Relaxed structures from a DFT study of the aqueous equilibrium [LaF4(H2O)3]⁻ ⇌ [LaF4(OH)(H2O)]²⁻ + H2O + H⁺

They can include metastable forms and fragments. Learned potentials proposed many of the starting structures.

A dissolved species (4 F and 1 La atoms, charge -1, singlet), relaxed in B3LYP-D4 in a continuum of water:
5
pbc="F F F"
La -0.009 0.011 -0.013
F 1.739 -0.533 -1.418
F 0.464 -0.748 2.115
F -1.929 -1.033 -0.757
F -0.265 2.304 0.073

A dissolved species (4 F, 2 H, 1 La and 1 O atoms, charge -1, singlet), relaxed in B3LYP-D4 in a continuum of water:
8
pbc="F F F"
La 0.056 0.868 -0.61
F -0.088 1.869 -2.683
F 0.517 -1.379 -1.174
F 1.781 1.945 0.475
F -2.036 1.264 0.276
O 0.174 -1.295 1.444
H -0.709 -1.585 1.721
H 0.304 -1.687 0.551

A dissolved species (4 F, 4 H, 1 La and 2 O atoms, charge -1, singlet), relaxed in B3LYP-D4 in a continuum of water:
11
pbc="F F F"
La 1.02 -0.071 0.871
F 1.959 -1.347 -0.806
F -1.15 1.028 0.865
F 2.533 1.661 1.082
F 1.243 -1.234 2.846
O -0.08 1.495 -1.505
O -1.299 -1.528 0.117
H -0.725 1.473 -0.76
H -1.384 -1.684 -0.836
H -0.419 0.852 -2.146
H -1.698 -0.646 0.271

A dissolved species (4 F and 1 La atoms, charge -1, singlet), relaxed in B3LYP-D4 in a continuum of water:
5
pbc="F F F"
La -0.031 -0.001 -0.003
F -0.541 1.498 -1.686
F 0.503 -2.031 -0.961
F 1.817 0.792 1.128
F -1.748 -0.257 1.522

A dissolved species (4 F, 2 H, 1 La and 1 O atoms, charge -1, singlet), relaxed in B3LYP-D4 in a continuum of water:
8
pbc="F F F"
La -0.403 -0.532 0.709
F -1.525 -1.578 2.454
F 1.627 -0.154 1.77
F -0.613 -2.189 -0.9
F -1.894 1.229 0.481
O 0.97 0.733 -1.309
H 1.357 1.592 -1.075
H 0.48 0.9 -2.13

A dissolved species (4 F, 2 H, 1 La and 1 O atoms, charge -1, singlet), relaxed in B3LYP-D4 in a continuum of water:
8
pbc="F F F"
La -0.264 -0.791 0.522
F 1.609 -0.086 1.696
F 0.005 -1.908 -1.492
F -0.794 -2.619 1.856
F -2.202 0.458 0.765
O 0.665 1.283 -1.024
H 0.108 1.557 -1.769
H 0.873 2.105 -0.554

A dissolved species (4 F, 4 H, 1 La and 2 O atoms, charge -1, singlet), relaxed in B3LYP-D4 in a continuum of water:
11
pbc="F F F"
La 0.241 -0.708 1.04
F 0.945 -2.243 -0.532
F -0.629 1.506 0.57
F 1.97 -0.473 2.549
F -1.353 -1.759 2.335
O 1.682 1.115 -0.674
O -1.961 -0.263 -0.869
H 0.862 1.612 -0.457
H 1.601 0.892 -1.614
H -1.681 0.626 -0.554
H -1.676 -0.305 -1.794

A dissolved species (4 F, 6 H, 1 La and 3 O atoms, charge -1, singlet), relaxed in B3LYP-D4 in a continuum of water:
14
pbc="F F F"
La 0.549 -0.304 -0.409
F 0.186 1.504 -1.805
F 0.854 -2.195 -1.783
F 2.87 -0.218 0.032
F -0.507 -1.246 1.5
O 1.61 1.569 1.507
O -1.677 -1.409 -1.726
O -1.762 0.95 0.85
H -1.484 1.71 1.385
H -0.959 -1.97 -2.089
H 1.456 1.29 2.422
H -1.528 0.158 1.387
H -1.997 -0.885 -2.477
H 2.389 1.048 1.207

A dissolved species (4 F, 8 H, 1 La and 4 O atoms, charge -1, singlet), relaxed in B3LYP-D4 in a continuum of water:
17
pbc="F F F"
La 0.004 -0.022 -0.029
F -2.077 0.433 -1.063
F 0.253 1.865 1.381
F 1.234 -0.664 -1.947
F 0.613 -1.702 1.528
O -2.46 -0.194 1.47
O 2.854 0.318 -0.113
O 0.697 2.598 -1.096
O -1.104 -2.672 -0.197
H -2.578 0.58 2.042
H -2.72 0.112 0.571
H 2.637 -0.124 -0.964
H 3.322 -0.351 0.408
H 0.559 2.719 -0.129
H -0.058 3.037 -1.517
H -0.712 -3.217 -0.896
H -0.465 -2.713 0.551

A dissolved species (4 F, 2 H, 1 La and 1 O atoms, charge -1, singlet), relaxed in B3LYP-D4 in a continuum of water:
8
pbc="F F F"
La 0.621 -0.729 -0.231
F -1.187 -2.065 0.338
F 0.418 0.437 -2.223
F 2.119 -2.357 -0.951
F 1.926 0.213 1.441
O -1.107 1.19 0.695
H -1.994 1.204 0.301
H -0.795 2.107 0.631

A dissolved species (4 F, 6 H, 1 La and 3 O atoms, charge -1, singlet), relaxed in B3LYP-D4 in a continuum of water:
14
pbc="F F F"
La -0.477 0.136 -0.988
F 0.269 1.821 -2.382
F -0.451 -1.524 -2.593
F -2.718 0.647 -0.818
F 0.416 -0.264 1.363
O 2.268 -0.336 -0.505
O -1.264 -2.141 0.648
O -0.265 2.246 0.993
H -1.126 2.494 1.363
H -0.836 -2.971 0.387
H 2.834 0.448 -0.582
H -0.599 -1.67 1.2
H 1.94 -0.331 0.422
H 0.01 1.444 1.493

A dissolved species (4 F, 2 H, 1 La and 1 O atoms, charge -1, singlet), relaxed in B3LYP-D4 in a continuum of water:
8
pbc="F F F"
La -0.966 0.073 0.045
F -0.318 2.191 -0.643
F -0.946 -1.604 -1.557
F -3.258 0.45 0.128
F -0.668 -0.473 2.281
O 1.728 -0.415 0.013
H 2.155 -0.363 -0.857
H 2.275 0.141 0.59

A dissolved species (4 F, 2 H, 1 La and 1 O atoms, charge -1, singlet), relaxed in B3LYP-D4 in a continuum of water:
8
pbc="F F F"
La 0.646 0.262 0.759
F 1.958 1.038 -0.975
F -1.695 0.588 0.648
F 1.184 1.736 2.454
F 1.284 -1.819 1.516
O -0.935 -0.93 -1.356
H -1.565 -0.387 -0.829
H -0.877 -0.49 -2.218

A dissolved species with 12 outer waters (4 F, 30 H, 1 La and 15 O atoms, charge -1, singlet), relaxed in B3LYP-D4 in a continuum of water:
50
pbc="F F F"
La 0.387 -1.689 -0.199
F 0.391 0.238 -1.769
F 1.253 -2.809 -2.156
F 2.704 -1.663 0.276
F -0.05 -3.202 1.561
O 0.695 0.14 1.63
O -1.803 -2.985 -1.204
O -2.006 -0.471 0.181
H -1.896 0.486 0.004
H -1.635 -2.97 -2.179
H 0.121 0.325 2.416
H -2.412 -0.546 1.077
H -2.43 -2.262 -1.034
H 1.626 0.294 1.903
O -0.835 -2.878 -3.777
H 0.017 -2.912 -3.275
H -0.935 -1.921 -3.986
O -0.963 3.406 3.184
H -0.415 3.485 2.366
H -1.823 3.782 2.944
O 3.14 2.552 0.15
H 2.246 2.882 0.389
H 3.025 2.111 -0.724
O 2.79 1.163 -2.256
H 1.855 0.861 -2.112
H 2.75 1.764 -3.015
O -1.124 2.068 -0.679
H -0.529 1.453 -1.182
H -1.632 2.552 -1.347
O -0.929 0.695 3.726
H -1.059 1.657 3.555
H -1.752 0.245 3.43
O -0.899 -0.097 -4.077
H -1.78 0.289 -3.958
H -0.432 0.066 -3.222
O 3.466 0.339 1.805
H 3.301 -0.429 1.2
H 3.433 1.133 1.22
O -3.007 -0.835 2.706
H -3.953 -0.745 2.892
H -2.78 -1.793 2.865
O -2.162 -3.368 3.03
H -1.345 -3.347 2.454
H -2.745 -4.027 2.624
O 0.566 3.53 0.866
H 0.564 4.448 0.554
H -0.057 3.05 0.26
O 3.3 -1.497 -3.291
H 2.552 -1.986 -2.872
H 3.21 -0.583 -2.954

A dissolved species with 12 outer waters (4 F, 30 H, 1 La and 15 O atoms, charge -1, singlet), relaxed in B3LYP-D4 in a continuum of water:
50
pbc="F F F"
La 1.394 -0.437 -0.457
F 1.437 1.36 -2.063
F 2.447 -1.74 -2.132
F 3.45 -1.013 0.63
F 0.391 -1.819 1.263
O 2.499 1.393 1.288
O -0.587 -1.302 -2.076
O -0.6 1.098 0.58
H -0.531 2.078 0.463
H -0.229 -1.703 -2.902
H 2.04 1.573 2.149
H -0.55 0.924 1.541
H -1.303 -0.666 -2.339
H 3.205 0.747 1.473
O -0.314 3.747 0.031
H -0.511 4.456 0.66
H 0.665 3.779 -0.135
O -3.047 -0.121 0.252
H -2.727 -1.05 0.166
H -2.209 0.392 0.347
O -2.482 -5.272 0.153
H -2.245 -4.313 0.104
H -3.27 -5.302 0.716
O -2.6 0.478 -2.52
H -2.932 0.349 -1.607
H -2.046 1.298 -2.483
O -0.537 -0.212 3.151
H -1.52 -0.277 3.165
H -0.215 -0.89 2.506
O -3.312 -0.336 3.003
H -3.741 0.449 3.374
H -3.352 -0.213 2.023
O 1.154 1.859 3.605
H 0.472 1.148 3.513
H 0.662 2.691 3.532
O -1.799 -2.616 0.008
H -1.034 -2.406 0.601
H -1.447 -2.335 -0.868
O 2.31 3.412 -0.602
H 2.043 2.738 -1.273
H 2.551 2.841 0.159
O -0.866 2.6 -2.522
H -0.007 2.118 -2.422
H -0.909 3.138 -1.708
O 5.578 -2.15 -0.375
H 6.267 -2.069 0.299
H 4.778 -1.715 0.025
O 0.903 -2.505 -4.056
H 1.074 -1.969 -4.844
H 1.6 -2.235 -3.395

A dissolved species with 12 outer waters (4 F, 26 H, 1 La and 13 O atoms, charge -1, singlet), relaxed in B3LYP-D4 in a continuum of water:
44
pbc="F F F"
La -0.333 0.46 -2.276
F -0.336 1.94 -4.151
F 0.952 -1.247 -3.202
F 0.868 2.024 -0.905
F -2.648 0.259 -2.129
O -0.336 -1.079 -0.199
H -1.02 -0.973 0.51
H 0.479 -1.42 0.245
O -2.435 2.482 -5.662
H -1.647 2.304 -5.089
H -2.638 3.418 -5.517
O 1.905 -2.041 1.011
H 1.563 -2.677 1.687
H 2.289 -1.279 1.501
O -1.499 1.453 3.021
H -2.105 2.205 2.939
H -0.67 1.735 2.548
O -4.241 -0.184 -0.116
H -3.672 -0.036 -0.919
H -4.812 -0.934 -0.341
O 0.788 2.164 1.77
H 0.755 2.146 0.784
H 1.526 1.554 1.99
O 2.999 -1.637 -1.548
H 2.239 -1.553 -2.175
H 2.605 -1.943 -0.704
O 2.927 0.355 1.961
H 3.707 0.459 2.526
H 3.217 0.603 1.04
O -1.852 -3.153 2.947
H -2.058 -2.302 2.482
H -2.417 -3.817 2.522
O -2.274 -0.785 1.682
H -3.047 -0.579 1.099
H -2.062 0.046 2.178
O 3.362 0.957 -0.638
H 3.269 0.054 -1.03
H 2.487 1.382 -0.784
O 0.795 -3.815 2.769
H 1.144 -3.764 3.672
H -0.164 -3.577 2.849
O 0.924 3.987 -2.849
H 1 3.445 -2.037
H 0.469 3.367 -3.46

A dissolved species with 12 outer waters (4 F, 26 H, 1 La and 13 O atoms, charge -1, singlet), relaxed in B3LYP-D4 in a continuum of water:
44
pbc="F F F"
La -1.517 0.172 -2.242
F -0.74 1.298 -4.141
F -0.263 -1.722 -2.824
F -0.577 1.852 -0.872
F -3.852 0.124 -2.32
O -1.392 -1.148 0.095
H -2.163 -0.853 0.673
H -1.515 -2.101 -0.035
O 2.12 -1.358 -1.79
H 1.227 -1.556 -2.178
H 2.209 -1.931 -0.991
O -0.43 -0.709 4.335
H -0.953 -1.494 4.559
H -0.001 -0.925 3.469
O 0.745 -1.094 1.887
H 0.009 -1.03 1.234
H 1.267 -0.26 1.792
O 2.045 1.289 -1.109
H 2.06 0.322 -1.327
H 1.089 1.516 -1.028
O -5.068 0.965 -0.164
H -5.005 1.931 -0.154
H -4.635 0.685 -1.015
O 2.403 -2.803 0.542
H 1.791 -2.256 1.097
H 2.01 -3.688 0.526
O -2.016 1.356 3.321
H -1.479 0.652 3.753
H -1.377 1.826 2.728
O -3.378 -0.297 1.617
H -3.992 0.218 1.041
H -2.949 0.357 2.227
O 4.138 -1.654 -3.621
H 3.409 -1.586 -2.955
H 4.433 -2.575 -3.568
O -0.244 2.626 1.647
H -0.436 2.366 0.713
H 0.643 2.241 1.805
O 1.853 1.95 -3.92
H 2.025 1.776 -2.973
H 0.899 1.719 -4.033
O 2.204 1.221 1.601
H 2.311 1.275 0.615
H 3.091 1.303 1.981

A dissolved species with 12 outer waters (4 F, 34 H, 1 La and 17 O atoms, charge -1, singlet), relaxed in B3LYP-D4 in a continuum of water:
56
pbc="F F F"
La 0.469 -0.246 -0.265
F 0.157 -0.477 -2.691
F -0.408 1.584 1.124
F 0.497 -2.667 -0.542
F 2.121 -0.098 1.494
O -2.378 2.387 -2.084
O -0.861 -1.498 1.789
O 1.533 2.027 -1.244
O -2.136 0 -0.704
O 2.874 -0.749 -1.468
H -1.603 2.32 -2.686
H -2.071 2.958 -1.344
H -1.477 -0.834 2.183
H -1.415 -2.177 1.336
H 1.481 2.901 -0.793
H 1.106 2.169 -2.116
H -2.298 0.816 -1.239
H -2.585 -0.737 -1.176
H 3.605 -0.693 -0.813
H 2.864 -1.681 -1.782
O 0.348 -2.603 3.99
H -0.129 -2.264 3.192
H -0.341 -2.725 4.66
O -1.355 3.752 0.125
H -1.971 4.168 0.747
H -1.034 2.915 0.57
O -1.885 -3.509 0.204
H -2.479 -3.141 -0.484
H -0.979 -3.332 -0.154
O 0.282 1.854 5.005
H 0.842 1.104 4.678
H 0.869 2.363 5.583
O -1.209 -2.432 -3.718
H -0.661 -1.676 -3.369
H -1.416 -2.198 -4.635
O -2.193 0.678 2.797
H -1.556 1.132 2.184
H -3.064 0.806 2.395
O -0.05 1.938 -3.551
H 0.019 0.96 -3.364
H 0.16 2.058 -4.488
O 1.262 4.532 -0.08
H 0.281 4.439 -0.006
H 1.402 5.218 -0.75
O 2.343 -3.383 -2.222
H 2.905 -4.06 -1.818
H 1.607 -3.229 -1.571
O 1.816 -0.223 4.105
H 1.316 -1.064 4.197
H 1.947 -0.138 3.126
O -3.21 -2.236 -1.921
H -2.569 -2.354 -2.672
H -4.098 -2.281 -2.306
O 4.58 -0.47 0.724
H 3.69 -0.275 1.121
H 5.052 0.375 0.729

A dissolved species with 12 outer waters (4 F, 34 H, 1 La and 17 O atoms, charge -1, singlet), relaxed in B3LYP-D4 in a continuum of water:
56
pbc="F F F"
La -0.209 0.135 0.238
F -0.046 0.296 -2.186
F -2.384 1.122 0.477
F 1.188 -1.892 0.223
F 1.531 0.911 1.752
O -2.791 0.726 -2.202
O -1.24 -1.102 2.364
O 0.077 2.697 -0.408
O -1.955 -1.713 -0.764
O 3.491 -0.509 0.514
H -1.834 0.659 -2.41
H -2.796 0.966 -1.246
H -2.071 -1.591 2.142
H -0.566 -1.787 2.602
H 0.36 3.166 0.411
H 0.793 2.795 -1.069
H -2.408 -1.223 -1.474
H -1.369 -2.39 -1.198
H 2.976 0.151 1.027
H 2.799 -1.181 0.324
O 3.519 -1.567 -3.66
H 3.722 -0.82 -3.036
H 3.909 -2.351 -3.245
O -3.98 2.697 -3.717
H -4.649 2.247 -4.253
H -3.563 1.979 -3.181
O 0.985 -2.632 2.824
H 1.32 -1.861 3.337
H 1.192 -2.423 1.885
O -1.165 0.585 4.475
H -1.743 0.311 5.202
H -1.299 -0.088 3.759
O 3.994 0.533 -1.992
H 3.814 0.2 -1.078
H 3.253 1.149 -2.191
O 0.745 -1.735 -3.741
H 1.73 -1.691 -3.724
H 0.452 -0.956 -3.212
O -1.967 2.616 2.686
H -1.775 1.95 3.382
H -2.176 2.085 1.881
O 1.602 -0.225 4.152
H 0.717 0.025 4.486
H 1.645 0.234 3.279
O 0.647 3.428 2.198
H -0.293 3.216 2.42
H 1.077 2.545 2.168
O -0.008 -3.376 -1.655
H 0.277 -2.898 -2.472
H 0.526 -2.947 -0.945
O 1.786 2.144 -2.555
H 1.748 2.588 -3.415
H 1.085 1.444 -2.576
O -3.412 -2.451 1.415
H -4.24 -1.949 1.452
H -3.021 -2.243 0.532

A dissolved species (4 F, 1 H, 1 La and 1 O atoms, charge -2, singlet), relaxed in B3LYP-D4 in a continuum of water:
7
pbc="F F F"
La -0.334 0.135 0.306
F 0.751 1.957 1.383
F -2.01 1.604 -0.433
F -0.561 -1.068 2.304
F -1.317 -1.616 -0.966
O 1.693 -0.143 -0.979
H 1.778 -0.868 -1.615

A dissolved species (4 F, 1 H, 1 La and 1 O atoms, charge -2, singlet), relaxed in B3LYP-D4 in a continuum of water:
7
pbc="F F F"
La -0.07 0.371 -0.27
F -0.331 2.49 0.701
F 0.419 0.087 -2.548
F 2.271 0.378 0.151
F -2.38 0.163 -0.802
O -0.337 -1.566 1.146
H 0.427 -1.923 1.621

A dissolved species (4 F, 1 H, 1 La and 1 O atoms, charge -2, singlet), relaxed in B3LYP-D4 in a continuum of water:
7
pbc="F F F"
La -0.291 -0.098 0.344
F -2.01 -0.351 1.97
F -0.147 -2.421 0.123
F 1.023 0.969 1.963
F -1.866 1.064 -0.947
O 1.37 0.305 -1.348
H 1.922 0.533 -2.105

A dissolved species (4 F, 1 H, 1 La and 1 O atoms, charge -2, singlet), relaxed in B3LYP-D4 in a continuum of water:
7
pbc="F F F"
La 0.342 -0.26 -0.199
F -1.719 -1.181 -0.954
F 0.955 0.196 -2.417
F 2.275 0.87 0.595
F 0.985 -2.277 0.803
O -0.935 1.338 1.097
H -1.903 1.315 1.075

A dissolved species (4 F, 1 H, 1 La and 1 O atoms, charge -2, singlet), relaxed in B3LYP-D4 in a continuum of water:
7
pbc="F F F"
La 0.152 -0.396 0.209
F -1.529 0.456 1.664
F 1.769 -1.164 -1.358
F 1.728 -0.363 1.947
F -1.195 -2.264 -0.234
O -0.112 1.544 -1.204
H -0.812 2.187 -1.024

A dissolved species (4 F, 1 H, 1 La and 1 O atoms, charge -2, singlet), relaxed in B3LYP-D4 in a continuum of water:
7
pbc="F F F"
La -0.04 0.457 -0.045
F -1.979 0.263 -1.344
F -0.236 0.651 2.279
F 2.067 0.63 -1.059
F -0.223 2.822 -0.191
O 0.157 -1.933 0.148
H 0.254 -2.889 0.212

A dissolved species (4 F, 1 H, 1 La and 1 O atoms, charge -2, singlet), relaxed in B3LYP-D4 in a continuum of water:
7
pbc="F F F"
La -0.044 -0.445 -0.149
F 1.208 -2.005 1.069
F -1.772 -1.112 -1.593
F 1.483 -0.471 -1.971
F -1.616 -0.223 1.625
O 0.513 1.895 0.111
H 0.227 2.361 0.909

A dissolved species (4 F, 1 H, 1 La and 1 O atoms, charge -2, singlet), relaxed in B3LYP-D4 in a continuum of water:
7
pbc="F F F"
La 0.079 0.431 0.136
F 2.349 -0.141 0.103
F 0.769 2.561 0.934
F -1.17 0.159 2.099
F -0.899 1.45 -1.733
O -0.466 -1.777 -0.639
H -0.662 -2.684 -0.901

A dissolved species with 12 outer waters (4 F, 25 H, 1 La and 13 O atoms, charge -2, singlet), relaxed in B3LYP-D4 in a continuum of water:
43
pbc="F F F"
La -0.35 1.479 0.164
F 1.483 2.624 1.105
F -1.214 3.208 -1.21
F -1.681 2.007 2.044
F -2.033 0.025 -0.96
O 0.639 -0.757 0.665
H 0.206 -1.458 0.153
O 0.192 0.166 -4.148
H 0.437 -0.766 -4.251
H -0.783 0.158 -3.986
O 1.547 -1.62 2.919
H 1.154 -1.321 2.02
H 1.611 -2.585 2.862
O 2.943 -0.486 -0.499
H 3.144 -1.303 -0.98
H 2.039 -0.649 -0.048
O -0.587 -1.132 4.68
H 0.162 -1.292 4.063
H -1.324 -0.808 4.108
O 1.349 1.307 -1.92
H 0.958 0.874 -2.717
H 2.027 0.681 -1.579
O -2.688 -0.153 3.153
H -2.33 0.686 2.765
H -2.893 -0.708 2.366
O 4.016 -0.574 2.099
H 3.789 -0.542 1.142
H 3.211 -0.978 2.499
O -0.74 -2.257 -1.66
H -0.044 -1.995 -2.281
H -1.215 -1.419 -1.463
O -2.469 0.348 -3.519
H -2.408 0.202 -2.539
H -3.126 -0.284 -3.847
O -3.236 -1.574 0.802
H -2.726 -2.398 0.766
H -2.81 -0.988 0.129
O -2.179 3.161 -3.654
H -2.378 2.207 -3.747
H -1.809 3.222 -2.736
O 3.567 2.152 2.659
H 2.786 2.338 2.079
H 3.764 1.202 2.499

A dissolved species with 12 outer waters (4 F, 25 H, 1 La and 13 O atoms, charge -2, singlet), relaxed in B3LYP-D4 in a continuum of water:
43
pbc="F F F"
La -0.631 -0.522 0.695
F 1.117 1.101 1.083
F -2.264 1.141 0.41
F -0.281 -1.628 2.735
F -2.142 -2.26 -0.058
O 0.703 -1.277 -1.192
H 0.367 -2.117 -1.548
O 4.148 -2.637 -3.241
H 3.848 -2.143 -2.433
H 3.68 -2.211 -3.975
O 0.498 3.012 2.778
H 1.172 3.704 2.709
H 0.8 2.296 2.161
O -0.932 -3.75 -1.876
H -0.543 -4.506 -1.413
H -1.427 -3.252 -1.178
O -0.137 4.506 -0.992
H -0.72 4.213 -0.253
H 0.528 3.786 -1.072
O -1.706 3.613 1.143
H -0.973 3.475 1.785
H -1.955 2.694 0.865
O 4.242 1.341 -1.27
H 4.596 1.491 -2.159
H 3.365 1.802 -1.264
O 1.705 2.382 -1.15
H 1.319 1.797 -1.851
H 1.485 1.921 -0.301
O -4.634 -1.807 0.59
H -3.704 -2.03 0.319
H -5.08 -2.661 0.691
O 3.35 -1.327 -0.992
H 3.648 -0.395 -1.089
H 2.346 -1.3 -1.054
O -4.285 -0.529 3.066
H -4.415 -0.987 2.205
H -3.587 -1.049 3.523
O 0.68 0.618 -2.979
H 1.359 0.409 -3.638
H 0.684 -0.167 -2.332
O -2.266 -1.962 4.384
H -2.475 -2.908 4.399
H -1.487 -1.877 3.769

A dissolved species with 12 outer waters (4 F, 29 H, 1 La and 15 O atoms, charge -2, singlet), relaxed in B3LYP-D4 in a continuum of water:
49
pbc="F F F"
La -0.493 0.88 0.392
F -0.798 2.063 2.487
F -2.252 2.357 -0.307
F -0.636 -1.007 -1.199
F -2.253 -0.396 1.382
O 1.779 1.873 0.81
O 0.54 1.672 -2.058
O 0.869 -1.085 1.694
H 1.905 2.168 1.727
H 1.146 2.425 -1.846
H 1.124 0.92 -2.285
H 0.539 -1.932 1.319
H 1.767 -0.97 1.311
O -2.809 1.966 4.177
H -2.048 1.989 3.542
H -2.456 1.534 4.968
O 1.427 2.726 3.706
H 1.459 3.693 3.755
H 0.551 2.521 3.286
O -2.629 -2.915 1.758
H -2.515 -3.091 2.704
H -2.514 -1.925 1.66
O 2.136 3.632 -1.036
H 2.071 2.991 -0.242
H 3.061 3.601 -1.321
O 1.873 -0.899 -2.106
H 0.952 -1.04 -1.78
H 2.392 -0.695 -1.289
O 3.098 -0.254 0.272
H 2.67 0.653 0.504
H 4.044 -0.182 0.464
O -1.422 -2.666 -3.193
H -0.924 -3.458 -2.895
H -1.195 -1.995 -2.512
O 2.525 -3.465 -2.816
H 2.342 -2.524 -2.563
H 3.285 -3.727 -2.275
O -2.017 2.393 -2.976
H -2.259 2.431 -2.022
H -1.078 2.123 -2.919
O -0.315 -3.199 0.275
H -0.48 -2.421 -0.312
H -1.139 -3.265 0.814
O -4.198 3.286 1.199
H -4.845 3.666 0.587
H -3.473 2.942 0.617
O 0.169 -4.729 -2.022
H 1.034 -4.342 -2.293
H -0.01 -4.325 -1.144

A dissolved species with 12 outer waters (4 F, 29 H, 1 La and 15 O atoms, charge -2, singlet), relaxed in B3LYP-D4 in a continuum of water:
49
pbc="F F F"
La -1.004 -1.134 0.44
F -1.374 0.23 2.329
F -3.097 -0.216 -0.255
F -0.722 -1.196 -1.97
F -1.705 -3.136 1.424
O 1.312 -0.104 0.488
O 0.689 1.104 -1.85
O 1.39 -2.746 0.281
H 1.514 0.379 1.309
H 1.004 0.819 -0.949
H 0.136 0.331 -2.106
H 1.443 -2.881 -0.698
H 1.665 -1.802 0.427
O 3.731 -0.072 -0.58
H 2.807 -0.065 -0.171
H 3.982 0.861 -0.655
O -0.472 -4.888 2.992
H -0.936 -4.238 2.409
H 0.462 -4.86 2.69
O 2.17 1.606 2.801
H 1.808 2.313 2.213
H 3.13 1.658 2.69
O 0.892 3.37 1.09
H 0.009 3.208 1.525
H 0.882 2.81 0.299
O 1.285 -2.848 -2.464
H 2.046 -2.277 -2.722
H 0.519 -2.227 -2.377
O 2.183 -4.655 2.03
H 2.462 -5.433 1.524
H 1.961 -3.971 1.347
O -1.368 2.838 2.444
H -1.408 1.846 2.412
H -2.217 3.153 2.057
O -3.431 2.308 -1.002
H -3.296 1.369 -0.723
H -2.544 2.619 -1.306
O 3.466 -1.221 -3.028
H 3.577 -0.755 -2.157
H 3.214 -0.525 -3.654
O -3.77 3.669 1.308
H -3.771 4.613 1.089
H -3.685 3.201 0.433
O -4.485 -1.247 -2.264
H -3.964 -0.856 -1.519
H -4.553 -0.533 -2.914
O -0.96 3.25 -1.801
H -0.331 2.479 -1.781
H -0.646 3.848 -1.107
